Relaxed structures from a DFT study of these cases:
- a 2-atom Ta cluster on bare TiN(100)
- a single Ta adatom on bare TiN(100)
- a 3-atom Ta cluster on bare TiN(100)
- a 4-atom Ta cluster on bare TiN(100)
- a 5-atom Ta cluster on bare TiN(100)
- a 6-atom Ta cluster on bare TiN(100)

They can include metastable forms and reference structures, such as a clean host or a free molecule. Learned potentials proposed many of the starting structures, and made any amorphous part.

A slab (N52TaTi52), relaxed in r2SCAN+rVV10 with the first 52 atoms held:
105
Lattice="10.77 0 0 0 10.77 0 0 0 24.9" pbc="T T F"
N 0 0 2
Ti 2.071 0.414 2
N 4.142 0.828 2
Ti 6.214 1.243 2
N 8.285 1.657 2
Ti 10.356 2.071 2
N 1.657 2.485 2
Ti 3.728 2.9 2
N 5.799 3.314 2
Ti 7.87 3.728 2
N 9.942 4.142 2
Ti 1.243 4.556 2
N 3.314 4.971 2
Ti 5.385 5.385 2
N 7.456 5.799 2
Ti 9.527 6.214 2
N 0.828 6.628 2
Ti 2.9 7.042 2
N 4.971 7.456 2
Ti 7.042 7.87 2
N 9.113 8.285 2
Ti 0.414 8.699 2
N 2.485 9.113 2
Ti 4.556 9.527 2
N 6.628 9.942 2
Ti 8.699 10.356 2
Ti 0 0 4.112
N 2.071 0.414 4.112
Ti 4.142 0.828 4.112
N 6.214 1.243 4.112
Ti 8.285 1.657 4.112
N 10.356 2.071 4.112
Ti 1.657 2.485 4.112
N 3.728 2.9 4.112
Ti 5.799 3.314 4.112
N 7.87 3.728 4.112
Ti 9.942 4.142 4.112
N 1.243 4.556 4.112
Ti 3.314 4.971 4.112
N 5.385 5.385 4.112
Ti 7.456 5.799 4.112
N 9.527 6.214 4.112
Ti 0.828 6.628 4.112
N 2.9 7.042 4.112
Ti 4.971 7.456 4.112
N 7.042 7.87 4.112
Ti 9.113 8.285 4.112
N 0.414 8.699 4.112
Ti 2.485 9.113 4.112
N 4.556 9.527 4.112
Ti 6.628 9.942 4.112
N 8.699 10.356 4.112
N 0 0.001 6.239
Ti 2.071 0.414 6.221
N 4.143 0.828 6.239
Ti 6.223 1.257 6.23
Ti 10.341 2.081 6.23
N 1.657 2.484 6.24
Ti 3.735 2.903 6.224
Ti 1.236 4.553 6.224
N 3.314 4.972 6.24
Ti 5.4 5.375 6.23
Ti 9.518 6.199 6.23
N 0.827 6.628 6.239
Ti 2.9 7.042 6.221
N 4.971 7.455 6.239
Ti 7.045 7.863 6.224
N 9.114 8.285 6.24
Ti 0.414 8.698 6.221
N 2.485 9.113 6.235
Ti 4.557 9.528 6.221
N 6.626 9.942 6.239
Ti 8.696 10.363 6.224
N 8.285 1.655 6.254
N 5.798 3.314 6.254
Ti 7.87 3.728 6.324
N 9.943 4.143 6.254
N 7.456 5.801 6.254
Ti 4.137 0.813 8.232
Ti 1.665 2.474 8.234
Ti 3.306 4.982 8.234
Ti 0.834 6.643 8.232
Ti 4.955 7.462 8.232
Ti 9.124 8.293 8.234
Ti 2.485 9.113 8.231
Ti 6.617 9.934 8.234
Ti 0.016 10.764 8.232
Ti 8.297 1.595 8.333
Ti 5.737 3.301 8.333
N 7.87 3.728 8.29
Ti 10.004 4.155 8.333
Ti 7.444 5.861 8.333
N 2.072 0.409 8.39
N 6.192 1.209 8.36
N 10.39 2.05 8.36
N 3.72 2.895 8.404
N 1.251 4.561 8.404
N 5.351 5.407 8.36
N 9.549 6.247 8.36
N 2.899 7.047 8.389
N 7.038 7.879 8.404
N 0.419 8.7 8.39
N 4.552 9.526 8.389
N 8.703 10.347 8.404
Ta 7.87 3.728 10.193

A slab (N52TaTi52), relaxed in RPBE with the first 52 atoms held:
105
Lattice="10.77 0 0 0 10.77 0 0 0 24.9" pbc="T T F"
N 0 0 2
Ti 2.071 0.414 2
N 4.142 0.828 2
Ti 6.214 1.243 2
N 8.285 1.657 2
Ti 10.356 2.071 2
N 1.657 2.485 2
Ti 3.728 2.9 2
N 5.799 3.314 2
Ti 7.87 3.728 2
N 9.942 4.142 2
Ti 1.243 4.556 2
N 3.314 4.971 2
Ti 5.385 5.385 2
N 7.456 5.799 2
Ti 9.527 6.214 2
N 0.828 6.628 2
Ti 2.9 7.042 2
N 4.971 7.456 2
Ti 7.042 7.87 2
N 9.113 8.285 2
Ti 0.414 8.699 2
N 2.485 9.113 2
Ti 4.556 9.527 2
N 6.628 9.942 2
Ti 8.699 10.356 2
Ti 0 0 4.112
N 2.071 0.414 4.112
Ti 4.142 0.828 4.112
N 6.214 1.243 4.112
Ti 8.285 1.657 4.112
N 10.356 2.071 4.112
Ti 1.657 2.485 4.112
N 3.728 2.9 4.112
Ti 5.799 3.314 4.112
N 7.87 3.728 4.112
Ti 9.942 4.142 4.112
N 1.243 4.556 4.112
Ti 3.314 4.971 4.112
N 5.385 5.385 4.112
Ti 7.456 5.799 4.112
N 9.527 6.214 4.112
Ti 0.828 6.628 4.112
N 2.9 7.042 4.112
Ti 4.971 7.456 4.112
N 7.042 7.87 4.112
Ti 9.113 8.285 4.112
N 0.414 8.699 4.112
Ti 2.485 9.113 4.112
N 4.556 9.527 4.112
Ti 6.628 9.942 4.112
N 8.699 10.356 4.112
N 0 0.001 6.278
Ti 2.071 0.414 6.266
N 4.144 0.828 6.277
Ti 6.222 1.256 6.279
N 8.285 1.656 6.294
Ti 10.342 2.08 6.279
N 1.657 2.484 6.278
Ti 3.736 2.903 6.271
N 5.798 3.314 6.294
N 9.943 4.143 6.294
Ti 1.235 4.553 6.271
N 3.314 4.972 6.278
Ti 5.399 5.376 6.279
N 7.456 5.801 6.294
Ti 9.518 6.2 6.279
N 0.827 6.628 6.277
Ti 2.9 7.042 6.266
N 4.971 7.455 6.277
Ti 7.045 7.862 6.271
N 9.114 8.285 6.278
Ti 0.414 8.698 6.266
N 2.485 9.113 6.273
Ti 4.557 9.528 6.266
N 6.627 9.941 6.278
Ti 8.696 10.364 6.271
Ti 7.87 3.728 6.379
Ti 4.136 0.812 8.3
Ti 1.666 2.473 8.301
Ti 3.305 4.983 8.301
Ti 0.835 6.644 8.3
Ti 4.954 7.462 8.3
Ti 9.125 8.293 8.301
Ti 2.485 9.113 8.297
Ti 6.616 9.933 8.301
Ti 0.017 10.764 8.3
N 6.191 1.208 8.449
Ti 8.298 1.59 8.408
N 10.39 2.049 8.449
Ti 5.732 3.3 8.408
N 7.87 3.728 8.372
Ti 10.009 4.156 8.408
N 5.35 5.407 8.449
Ti 7.442 5.867 8.408
N 9.55 6.248 8.449
N 2.072 0.409 8.479
N 3.719 2.895 8.496
N 1.252 4.561 8.496
N 2.898 7.047 8.479
N 7.037 7.88 8.496
N 0.419 8.7 8.479
N 4.551 9.526 8.479
N 8.703 10.346 8.496
Ta 7.87 3.728 10.292

A slab (N52TaTi52), relaxed in PBEsol with the first 52 atoms held:
105
Lattice="10.77 0 0 0 10.77 0 0 0 24.9" pbc="T T F"
N 0 0 2
Ti 2.071 0.414 2
N 4.142 0.828 2
Ti 6.214 1.243 2
N 8.285 1.657 2
Ti 10.356 2.071 2
N 1.657 2.485 2
Ti 3.728 2.9 2
N 5.799 3.314 2
Ti 7.87 3.728 2
N 9.942 4.142 2
Ti 1.243 4.556 2
N 3.314 4.971 2
Ti 5.385 5.385 2
N 7.456 5.799 2
Ti 9.527 6.214 2
N 0.828 6.628 2
Ti 2.9 7.042 2
N 4.971 7.456 2
Ti 7.042 7.87 2
N 9.113 8.285 2
Ti 0.414 8.699 2
N 2.485 9.113 2
Ti 4.556 9.527 2
N 6.628 9.942 2
Ti 8.699 10.356 2
Ti 0 0 4.112
N 2.071 0.414 4.112
Ti 4.142 0.828 4.112
N 6.214 1.243 4.112
Ti 8.285 1.657 4.112
N 10.356 2.071 4.112
Ti 1.657 2.485 4.112
N 3.728 2.9 4.112
Ti 5.799 3.314 4.112
N 7.87 3.728 4.112
Ti 9.942 4.142 4.112
N 1.243 4.556 4.112
Ti 3.314 4.971 4.112
N 5.385 5.385 4.112
Ti 7.456 5.799 4.112
N 9.527 6.214 4.112
Ti 0.828 6.628 4.112
N 2.9 7.042 4.112
Ti 4.971 7.456 4.112
N 7.042 7.87 4.112
Ti 9.113 8.285 4.112
N 0.414 8.699 4.112
Ti 2.485 9.113 4.112
N 4.556 9.527 4.112
Ti 6.628 9.942 4.112
N 8.699 10.356 4.112
N 0 0.001 6.22
Ti 2.071 0.414 6.2
N 4.144 0.828 6.22
Ti 6.223 1.258 6.215
N 8.285 1.653 6.231
Ti 10.34 2.081 6.215
N 1.657 2.484 6.22
Ti 3.737 2.903 6.205
N 5.795 3.313 6.231
N 9.945 4.143 6.231
Ti 1.234 4.553 6.205
N 3.314 4.973 6.22
Ti 5.401 5.375 6.215
N 7.456 5.803 6.231
Ti 9.517 6.198 6.215
N 0.827 6.628 6.22
Ti 2.9 7.042 6.2
N 4.971 7.455 6.22
Ti 7.045 7.862 6.205
N 9.115 8.285 6.22
Ti 0.415 8.699 6.2
N 2.485 9.113 6.215
Ti 4.556 9.527 6.2
N 6.626 9.942 6.22
Ti 8.695 10.364 6.205
Ti 7.87 3.728 6.282
Ti 4.138 0.812 8.197
Ti 1.665 2.473 8.198
N 7.87 3.728 8.248
Ti 3.306 4.983 8.198
Ti 0.833 6.644 8.197
Ti 4.954 7.461 8.197
Ti 9.126 8.293 8.198
Ti 2.485 9.113 8.194
Ti 6.615 9.934 8.198
Ti 0.017 10.766 8.197
N 6.19 1.206 8.337
Ti 8.299 1.587 8.287
N 10.392 2.048 8.337
Ti 5.729 3.3 8.287
Ti 10.012 4.157 8.287
N 5.349 5.408 8.337
Ti 7.442 5.869 8.287
N 9.551 6.25 8.337
N 2.073 0.409 8.357
N 3.719 2.895 8.372
N 1.252 4.561 8.372
N 2.898 7.047 8.357
N 7.038 7.879 8.372
N 0.419 8.701 8.357
N 4.551 9.526 8.357
N 8.703 10.347 8.372
Ta 7.87 3.728 10.126

A slab (N52Ta2Ti52, net moment 0.6 μB), relaxed in r2SCAN+rVV10 with the first 52 atoms held:
106
Lattice="10.77 0 0 0 10.77 0 0 0 24.9" pbc="T T F"
N 0 0 2
Ti 2.071 0.414 2
N 4.142 0.828 2
Ti 6.214 1.243 2
N 8.285 1.657 2
Ti 10.356 2.071 2
N 1.657 2.485 2
Ti 3.728 2.9 2
N 5.799 3.314 2
Ti 7.87 3.728 2
N 9.942 4.142 2
Ti 1.243 4.556 2
N 3.314 4.971 2
Ti 5.385 5.385 2
N 7.456 5.799 2
Ti 9.527 6.214 2
N 0.828 6.628 2
Ti 2.9 7.042 2
N 4.971 7.456 2
Ti 7.042 7.87 2
N 9.113 8.285 2
Ti 0.414 8.699 2
N 2.485 9.113 2
Ti 4.556 9.527 2
N 6.628 9.942 2
Ti 8.699 10.356 2
Ti 0 0 4.112
N 2.071 0.414 4.112
Ti 4.142 0.828 4.112
N 6.214 1.243 4.112
Ti 8.285 1.657 4.112
N 10.356 2.071 4.112
Ti 1.657 2.485 4.112
N 3.728 2.9 4.112
Ti 5.799 3.314 4.112
N 7.87 3.728 4.112
Ti 9.942 4.142 4.112
N 1.243 4.556 4.112
Ti 3.314 4.971 4.112
N 5.385 5.385 4.112
Ti 7.456 5.799 4.112
N 9.527 6.214 4.112
Ti 0.828 6.628 4.112
N 2.9 7.042 4.112
Ti 4.971 7.456 4.112
N 7.042 7.87 4.112
Ti 9.113 8.285 4.112
N 0.414 8.699 4.112
Ti 2.485 9.113 4.112
N 4.556 9.527 4.112
Ti 6.628 9.942 4.112
N 8.699 10.356 4.112
Ti 2.088 0.411 6.218
N 8.291 1.65 6.246
Ti 10.345 2.082 6.214
N 1.657 2.485 6.235
Ti 3.74 2.89 6.214
N 5.793 3.32 6.246
Ti 1.225 4.559 6.22
N 3.308 4.974 6.234
Ti 5.399 5.381 6.215
Ti 9.518 6.195 6.221
N 0.824 6.626 6.233
Ti 2.895 7.051 6.21
N 4.969 7.459 6.237
Ti 7.042 7.872 6.231
N 9.115 8.281 6.237
Ti 0.419 8.689 6.211
N 2.49 9.115 6.233
Ti 4.566 9.545 6.221
Ti 8.684 10.36 6.215
N 0.006 10.766 6.234
N 4.149 0.832 6.263
Ti 6.221 1.254 6.332
Ti 7.864 3.716 6.332
N 9.935 4.139 6.262
N 7.455 5.797 6.264
N 6.629 9.944 6.263
Ti 1.658 2.485 8.227
Ti 3.269 4.995 8.224
Ti 0.827 6.641 8.229
Ti 4.948 7.452 8.23
Ti 9.136 8.288 8.23
Ti 2.487 9.1 8.228
Ti 0.045 10.745 8.223
Ti 4.08 0.81 8.306
Ti 8.405 1.572 8.335
Ti 5.678 3.4 8.333
Ti 10.004 4.161 8.306
Ti 7.452 5.872 8.308
Ti 6.632 9.869 8.308
N 2.076 0.409 8.399
N 6.22 1.252 8.361
N 10.396 2.043 8.352
N 3.688 2.928 8.353
N 7.864 3.719 8.361
N 1.238 4.562 8.4
N 5.339 5.415 8.353
N 9.537 6.222 8.369
N 2.892 7.049 8.38
N 7.042 7.87 8.421
N 0.422 8.691 8.38
N 4.547 9.518 8.368
N 8.745 10.325 8.352
Ta 6.375 1.479 10.32
Ta 7.713 3.489 10.32

A slab (N52Ta2Ti52), relaxed in RPBE with the first 52 atoms held:
106
Lattice="10.77 0 0 0 10.77 0 0 0 24.9" pbc="T T F"
N 0 0 2
Ti 2.071 0.414 2
N 4.142 0.828 2
Ti 6.214 1.243 2
N 8.285 1.657 2
Ti 10.356 2.071 2
N 1.657 2.485 2
Ti 3.728 2.9 2
N 5.799 3.314 2
Ti 7.87 3.728 2
N 9.942 4.142 2
Ti 1.243 4.556 2
N 3.314 4.971 2
Ti 5.385 5.385 2
N 7.456 5.799 2
Ti 9.527 6.214 2
N 0.828 6.628 2
Ti 2.9 7.042 2
N 4.971 7.456 2
Ti 7.042 7.87 2
N 9.113 8.285 2
Ti 0.414 8.699 2
N 2.485 9.113 2
Ti 4.556 9.527 2
N 6.628 9.942 2
Ti 8.699 10.356 2
Ti 0 0 4.112
N 2.071 0.414 4.112
Ti 4.142 0.828 4.112
N 6.214 1.243 4.112
Ti 8.285 1.657 4.112
N 10.356 2.071 4.112
Ti 1.657 2.485 4.112
N 3.728 2.9 4.112
Ti 5.799 3.314 4.112
N 7.87 3.728 4.112
Ti 9.942 4.142 4.112
N 1.243 4.556 4.112
Ti 3.314 4.971 4.112
N 5.385 5.385 4.112
Ti 7.456 5.799 4.112
N 9.527 6.214 4.112
Ti 0.828 6.628 4.112
N 2.9 7.042 4.112
Ti 4.971 7.456 4.112
N 7.042 7.87 4.112
Ti 9.113 8.285 4.112
N 0.414 8.699 4.112
Ti 2.485 9.113 4.112
N 4.556 9.527 4.112
Ti 6.628 9.942 4.112
N 8.699 10.356 4.112
Ti 2.087 0.411 6.264
N 4.15 0.832 6.303
N 8.289 1.652 6.293
Ti 10.346 2.08 6.26
N 1.657 2.485 6.272
Ti 3.738 2.891 6.26
N 5.795 3.319 6.293
N 9.934 4.139 6.303
Ti 1.227 4.559 6.264
N 3.309 4.974 6.271
Ti 5.398 5.381 6.261
N 7.455 5.797 6.304
Ti 9.519 6.198 6.268
N 0.825 6.626 6.27
Ti 2.895 7.051 6.253
N 4.969 7.459 6.274
Ti 7.042 7.87 6.278
N 9.114 8.282 6.274
Ti 0.418 8.69 6.254
N 2.489 9.115 6.27
Ti 4.564 9.543 6.268
N 6.629 9.944 6.304
Ti 8.686 10.36 6.261
N 0.005 10.767 6.271
Ti 6.221 1.254 6.394
Ti 7.863 3.717 6.394
Ti 1.657 2.485 8.293
Ti 3.271 4.994 8.29
Ti 0.827 6.641 8.295
Ti 4.947 7.454 8.297
Ti 9.136 8.287 8.297
Ti 2.487 9.1 8.295
Ti 0.043 10.746 8.29
Ti 4.075 0.808 8.37
Ti 8.402 1.574 8.415
N 10.395 2.046 8.445
N 3.689 2.925 8.445
Ti 5.681 3.397 8.415
Ti 10.009 4.163 8.37
N 5.342 5.415 8.445
Ti 7.453 5.876 8.371
Ti 6.631 9.864 8.371
N 8.742 10.325 8.445
N 2.073 0.408 8.49
N 6.219 1.25 8.458
N 7.865 3.721 8.458
N 1.241 4.562 8.49
N 9.538 6.223 8.462
N 2.892 7.049 8.468
N 7.042 7.87 8.515
N 0.422 8.692 8.469
N 4.546 9.518 8.462
Ta 6.368 1.471 10.441
Ta 7.716 3.5 10.441

A slab (N52Ta2Ti52), relaxed in PBEsol with the first 52 atoms held:
106
Lattice="10.77 0 0 0 10.77 0 0 0 24.9" pbc="T T F"
N 0 0 2
Ti 2.071 0.414 2
N 4.142 0.828 2
Ti 6.214 1.243 2
N 8.285 1.657 2
Ti 10.356 2.071 2
N 1.657 2.485 2
Ti 3.728 2.9 2
N 5.799 3.314 2
Ti 7.87 3.728 2
N 9.942 4.142 2
Ti 1.243 4.556 2
N 3.314 4.971 2
Ti 5.385 5.385 2
N 7.456 5.799 2
Ti 9.527 6.214 2
N 0.828 6.628 2
Ti 2.9 7.042 2
N 4.971 7.456 2
Ti 7.042 7.87 2
N 9.113 8.285 2
Ti 0.414 8.699 2
N 2.485 9.113 2
Ti 4.556 9.527 2
N 6.628 9.942 2
Ti 8.699 10.356 2
Ti 0 0 4.112
N 2.071 0.414 4.112
Ti 4.142 0.828 4.112
N 6.214 1.243 4.112
Ti 8.285 1.657 4.112
N 10.356 2.071 4.112
Ti 1.657 2.485 4.112
N 3.728 2.9 4.112
Ti 5.799 3.314 4.112
N 7.87 3.728 4.112
Ti 9.942 4.142 4.112
N 1.243 4.556 4.112
Ti 3.314 4.971 4.112
N 5.385 5.385 4.112
Ti 7.456 5.799 4.112
N 9.527 6.214 4.112
Ti 0.828 6.628 4.112
N 2.9 7.042 4.112
Ti 4.971 7.456 4.112
N 7.042 7.87 4.112
Ti 9.113 8.285 4.112
N 0.414 8.699 4.112
Ti 2.485 9.113 4.112
N 4.556 9.527 4.112
Ti 6.628 9.942 4.112
N 8.699 10.356 4.112
Ti 2.087 0.412 6.198
N 4.147 0.831 6.238
N 8.293 1.649 6.228
Ti 10.346 2.081 6.197
N 1.657 2.485 6.216
Ti 3.738 2.89 6.197
N 5.791 3.322 6.228
N 9.937 4.14 6.238
Ti 1.227 4.559 6.198
N 3.309 4.974 6.215
Ti 5.399 5.382 6.197
N 7.456 5.799 6.239
Ti 9.52 6.197 6.203
N 0.825 6.626 6.214
Ti 2.896 7.051 6.191
N 4.969 7.459 6.218
Ti 7.042 7.87 6.208
N 9.115 8.282 6.218
Ti 0.418 8.689 6.192
N 2.489 9.115 6.214
Ti 4.564 9.543 6.203
N 6.628 9.941 6.239
Ti 8.685 10.36 6.197
N 0.005 10.767 6.215
Ti 6.221 1.255 6.298
Ti 7.863 3.715 6.299
Ti 1.657 2.485 8.193
Ti 3.272 4.993 8.19
Ti 0.826 6.64 8.193
Ti 4.948 7.453 8.195
Ti 9.136 8.288 8.195
Ti 2.487 9.101 8.193
Ti 0.042 10.747 8.19
Ti 4.075 0.807 8.25
N 6.221 1.252 8.329
Ti 8.406 1.571 8.291
N 10.395 2.045 8.333
N 3.689 2.925 8.333
Ti 5.678 3.4 8.292
N 7.863 3.719 8.329
Ti 10.009 4.163 8.251
N 5.341 5.416 8.332
Ti 7.453 5.878 8.252
N 9.537 6.221 8.347
N 2.892 7.049 8.349
N 0.422 8.692 8.349
N 4.547 9.52 8.348
Ti 6.631 9.863 8.251
N 8.742 10.325 8.332
N 2.074 0.408 8.366
N 1.24 4.562 8.367
N 7.042 7.871 8.386
Ta 6.375 1.482 10.269
Ta 7.71 3.489 10.269

A slab (N52Ta3Ti52, net moment 1.6 μB), relaxed in r2SCAN+rVV10 with the first 52 atoms held:
107
Lattice="10.77 0 0 0 10.77 0 0 0 24.9" pbc="T T F"
N 0 0 2
Ti 2.071 0.414 2
N 4.142 0.828 2
Ti 6.214 1.243 2
N 8.285 1.657 2
Ti 10.356 2.071 2
N 1.657 2.485 2
Ti 3.728 2.9 2
N 5.799 3.314 2
Ti 7.87 3.728 2
N 9.942 4.142 2
Ti 1.243 4.556 2
N 3.314 4.971 2
Ti 5.385 5.385 2
N 7.456 5.799 2
Ti 9.527 6.214 2
N 0.828 6.628 2
Ti 2.9 7.042 2
N 4.971 7.456 2
Ti 7.042 7.87 2
N 9.113 8.285 2
Ti 0.414 8.699 2
N 2.485 9.113 2
Ti 4.556 9.527 2
N 6.628 9.942 2
Ti 8.699 10.356 2
Ti 0 0 4.112
N 2.071 0.414 4.112
Ti 4.142 0.828 4.112
N 6.214 1.243 4.112
Ti 8.285 1.657 4.112
N 10.356 2.071 4.112
Ti 1.657 2.485 4.112
N 3.728 2.9 4.112
Ti 5.799 3.314 4.112
N 7.87 3.728 4.112
Ti 9.942 4.142 4.112
N 1.243 4.556 4.112
Ti 3.314 4.971 4.112
N 5.385 5.385 4.112
Ti 7.456 5.799 4.112
N 9.527 6.214 4.112
Ti 0.828 6.628 4.112
N 2.9 7.042 4.112
Ti 4.971 7.456 4.112
N 7.042 7.87 4.112
Ti 9.113 8.285 4.112
N 0.414 8.699 4.112
Ti 2.485 9.113 4.112
N 4.556 9.527 4.112
Ti 6.628 9.942 4.112
N 8.699 10.356 4.112
N 0.003 -0.001 6.237
Ti 2.08 0.422 6.218
Ti 10.35 2.078 6.221
N 5.799 3.314 6.174
Ti 1.249 4.556 6.228
Ti 5.386 5.376 6.212
Ti 9.522 6.204 6.224
N 0.825 6.626 6.236
Ti 2.895 7.039 6.211
N 4.968 7.459 6.236
Ti 7.046 7.873 6.215
N 9.114 8.283 6.235
Ti 0.41 8.692 6.214
N 2.483 9.114 6.235
Ti 4.561 9.546 6.21
Ti 8.689 10.362 6.22
N 4.138 0.83 6.271
Ti 6.217 1.231 6.289
N 8.29 1.655 6.271
N 1.659 2.487 6.263
Ti 3.739 2.9 6.333
Ti 7.859 3.722 6.332
N 9.94 4.142 6.264
N 3.311 4.971 6.253
N 7.458 5.798 6.253
N 6.629 9.937 6.252
Ti 5.794 3.344 8.213
Ti 0.817 6.637 8.235
Ti 4.956 7.455 8.23
Ti 9.137 8.282 8.233
Ti 2.473 9.093 8.229
Ti 0.022 10.744 8.231
N 6.224 1.2 8.311
Ti 1.611 2.473 8.272
Ti 9.985 4.169 8.274
Ti 3.289 5.045 8.294
N 5.369 5.445 8.299
Ti 7.445 5.877 8.297
Ti 6.644 9.855 8.28
N 2.064 0.396 8.386
Ti 4.081 0.757 8.362
Ti 8.373 1.608 8.363
N 10.374 2.059 8.395
N 3.739 2.925 8.437
N 7.853 3.744 8.437
N 1.229 4.562 8.397
N 9.537 6.222 8.388
N 2.89 7.051 8.389
N 7.044 7.87 8.407
N 0.415 8.694 8.384
N 4.536 9.505 8.356
N 8.729 10.336 8.361
Ta 6.197 1.323 10.32
Ta 4.379 3.063 10.407
Ta 7.217 3.625 10.407

A slab (N52Ta3Ti52, net moment 1.1 μB), relaxed in RPBE with the first 52 atoms held:
107
Lattice="10.77 0 0 0 10.77 0 0 0 24.9" pbc="T T F"
N 0 0 2
Ti 2.071 0.414 2
N 4.142 0.828 2
Ti 6.214 1.243 2
N 8.285 1.657 2
Ti 10.356 2.071 2
N 1.657 2.485 2
Ti 3.728 2.9 2
N 5.799 3.314 2
Ti 7.87 3.728 2
N 9.942 4.142 2
Ti 1.243 4.556 2
N 3.314 4.971 2
Ti 5.385 5.385 2
N 7.456 5.799 2
Ti 9.527 6.214 2
N 0.828 6.628 2
Ti 2.9 7.042 2
N 4.971 7.456 2
Ti 7.042 7.87 2
N 9.113 8.285 2
Ti 0.414 8.699 2
N 2.485 9.113 2
Ti 4.556 9.527 2
N 6.628 9.942 2
Ti 8.699 10.356 2
Ti 0 0 4.112
N 2.071 0.414 4.112
Ti 4.142 0.828 4.112
N 6.214 1.243 4.112
Ti 8.285 1.657 4.112
N 10.356 2.071 4.112
Ti 1.657 2.485 4.112
N 3.728 2.9 4.112
Ti 5.799 3.314 4.112
N 7.87 3.728 4.112
Ti 9.942 4.142 4.112
N 1.243 4.556 4.112
Ti 3.314 4.971 4.112
N 5.385 5.385 4.112
Ti 7.456 5.799 4.112
N 9.527 6.214 4.112
Ti 0.828 6.628 4.112
N 2.9 7.042 4.112
Ti 4.971 7.456 4.112
N 7.042 7.87 4.112
Ti 9.113 8.285 4.112
N 0.414 8.699 4.112
Ti 2.485 9.113 4.112
N 4.556 9.527 4.112
Ti 6.628 9.942 4.112
N 8.699 10.356 4.112
N 5.8 3.313 6.223
N 0.003 -0.001 6.273
Ti 2.079 0.421 6.265
N 4.137 0.831 6.316
Ti 6.216 1.233 6.343
N 8.291 1.656 6.317
Ti 10.351 2.078 6.268
N 1.659 2.487 6.305
N 9.94 4.142 6.306
Ti 1.249 4.555 6.276
N 3.311 4.97 6.292
Ti 5.386 5.376 6.252
N 7.459 5.797 6.292
Ti 9.523 6.204 6.27
N 0.825 6.626 6.272
Ti 2.893 7.04 6.253
N 4.968 7.459 6.271
Ti 7.046 7.875 6.26
N 9.114 8.283 6.271
Ti 0.41 8.693 6.257
N 2.482 9.114 6.271
Ti 4.558 9.546 6.253
N 6.629 9.938 6.288
Ti 8.693 10.362 6.266
Ti 3.738 2.898 6.393
Ti 7.861 3.72 6.392
Ti 1.611 2.474 8.345
Ti 5.793 3.349 8.288
Ti 9.986 4.17 8.347
Ti 0.818 6.636 8.3
Ti 4.956 7.458 8.291
Ti 9.136 8.28 8.298
Ti 2.472 9.093 8.294
Ti 6.645 9.85 8.336
Ti 0.021 10.744 8.297
Ti 4.079 0.755 8.436
N 6.224 1.197 8.404
Ti 8.374 1.607 8.438
Ti 3.293 5.047 8.356
N 5.37 5.444 8.381
Ti 7.443 5.875 8.357
N 4.538 9.504 8.447
N 2.061 0.395 8.478
N 10.376 2.058 8.488
N 3.74 2.928 8.538
N 7.852 3.746 8.541
N 1.23 4.562 8.491
N 9.538 6.222 8.481
N 2.89 7.052 8.478
N 7.043 7.868 8.497
N 0.414 8.693 8.471
N 8.727 10.334 8.454
Ta 6.195 1.315 10.432
Ta 4.355 3.06 10.53
Ta 7.229 3.633 10.531

A slab (N52Ta3Ti52), relaxed in PBEsol with the first 52 atoms held:
107
Lattice="10.77 0 0 0 10.77 0 0 0 24.9" pbc="T T F"
N 0 0 2
Ti 2.071 0.414 2
N 4.142 0.828 2
Ti 6.214 1.243 2
N 8.285 1.657 2
Ti 10.356 2.071 2
N 1.657 2.485 2
Ti 3.728 2.9 2
N 5.799 3.314 2
Ti 7.87 3.728 2
N 9.942 4.142 2
Ti 1.243 4.556 2
N 3.314 4.971 2
Ti 5.385 5.385 2
N 7.456 5.799 2
Ti 9.527 6.214 2
N 0.828 6.628 2
Ti 2.9 7.042 2
N 4.971 7.456 2
Ti 7.042 7.87 2
N 9.113 8.285 2
Ti 0.414 8.699 2
N 2.485 9.113 2
Ti 4.556 9.527 2
N 6.628 9.942 2
Ti 8.699 10.356 2
Ti 0 0 4.112
N 2.071 0.414 4.112
Ti 4.142 0.828 4.112
N 6.214 1.243 4.112
Ti 8.285 1.657 4.112
N 10.356 2.071 4.112
Ti 1.657 2.485 4.112
N 3.728 2.9 4.112
Ti 5.799 3.314 4.112
N 7.87 3.728 4.112
Ti 9.942 4.142 4.112
N 1.243 4.556 4.112
Ti 3.314 4.971 4.112
N 5.385 5.385 4.112
Ti 7.456 5.799 4.112
N 9.527 6.214 4.112
Ti 0.828 6.628 4.112
N 2.9 7.042 4.112
Ti 4.971 7.456 4.112
N 7.042 7.87 4.112
Ti 9.113 8.285 4.112
N 0.414 8.699 4.112
Ti 2.485 9.113 4.112
N 4.556 9.527 4.112
Ti 6.628 9.942 4.112
N 8.699 10.356 4.112
Ti 2.079 0.421 6.199
N 4.135 0.828 6.25
Ti 10.35 2.078 6.201
N 1.657 2.486 6.242
N 5.8 3.314 6.159
N 9.943 4.143 6.243
Ti 1.251 4.555 6.208
N 3.311 4.973 6.231
Ti 5.386 5.376 6.192
N 7.458 5.801 6.231
Ti 9.523 6.202 6.205
N 0.825 6.626 6.215
Ti 2.895 7.04 6.19
N 4.968 7.459 6.215
Ti 7.046 7.875 6.197
N 9.115 8.282 6.215
Ti 0.41 8.692 6.193
N 2.482 9.114 6.214
Ti 4.559 9.546 6.191
N 6.629 9.937 6.228
Ti 8.69 10.362 6.201
N 0.002 10.768 6.216
Ti 6.215 1.235 6.26
N 8.293 1.654 6.25
Ti 3.738 2.896 6.308
Ti 7.862 3.719 6.307
Ti 1.607 2.472 8.236
Ti 5.79 3.366 8.176
Ti 9.989 4.171 8.238
Ti 3.296 5.046 8.244
Ti 7.441 5.875 8.245
Ti 0.817 6.635 8.197
Ti 4.955 7.458 8.192
Ti 9.137 8.28 8.195
Ti 2.472 9.091 8.192
Ti 6.646 9.85 8.225
Ti 0.022 10.744 8.194
Ti 4.074 0.752 8.313
N 6.223 1.2 8.281
Ti 8.378 1.606 8.313
N 5.369 5.449 8.284
N 4.537 9.507 8.336
N 8.725 10.336 8.339
N 2.059 0.393 8.354
N 10.377 2.057 8.363
N 3.739 2.925 8.402
N 7.855 3.744 8.403
N 1.229 4.561 8.368
N 9.539 6.222 8.36
N 2.89 7.051 8.356
N 7.044 7.869 8.372
N 0.414 8.692 8.35
Ta 6.188 1.353 10.261
Ta 4.331 3.035 10.345
Ta 7.25 3.624 10.343
